CsBa2AsCl2 (P-6m2)

The formula and the starting structure were drawn at random, so another structure may well be more stable.

Structure relaxed by PBE in the program VASP. Also run on that structure: G0W0@PBE (ABINIT) and revTPSS (VASP). Relaxed separately: the machine-learned potential MACE-MPA-0.

Computing times, on virtual CPUs of a shared server
Method | k-points | One run
PBE (VASP) | 6×6×2 | not given
revTPSS (VASP) | 6×6×2 | not given
HSE06@PBE (GPAW) | 4×4×1 | 49 s on 2 CPUs
G0W0@PBE (ABINIT) | 3×3×1 | not given
MACE-MPA-0 | n/a | under 1 s on 1 CPU
One run is the wall time to compute the 6-atom cell from scratch, at fixed geometry with those k-points, plus any analysis of its bands, orbitals and charges, which differs between methods.

The G0W0@PBE gap is rough, as its k-mesh is coarse.

The crystal is hexagonal (P-6m2). Its primitive cell in fractional coordinates:
a, b, c = 4.663, 4.663, 12.633 Å; α, β, γ = 90°, 90°, 120°
Cl 0.6667 0.3333 0.6776
Cl 0.6667 0.3333 0.3224
As 0 0 0
Cs 0.3333 0.6667 0.5
Ba 0.3333 0.6667 0.8528
Ba 0.3333 0.6667 0.1472

Cs has 6 Cl at 3.50 Å.

Property | Method and value
Band gap (eV) | PBE gives 1.05, G0W0@PBE gives 1.77, revTPSS gives 1.25
Formation energy (eV/atom) | PBE gives −1.715, MACE-MPA-0 gives −1.761
Volume per atom (Å³) | PBE gives 39.66, MACE-MPA-0 gives 39.34
Bulk modulus (GPa) | PBE gives 21, MACE-MPA-0 gives 19
Harmonic-mean electron mass (m_e) | PBE gives 0.326, revTPSS gives 0.360
Shear modulus (GPa) | PBE gives 10, MACE-MPA-0 gives 11

In PBE the gap is direct; the valence edge is mainly As p and Ba d. Local-orbital vdW-DF-C09 in the program SIESTA disagrees on the volume per atom, giving 35.70 Å³.

At 0 K, PBE finds a vibration that is very soft or unstable, though PBE in the program Quantum ESPRESSO finds no imaginary vibration at the zone centre.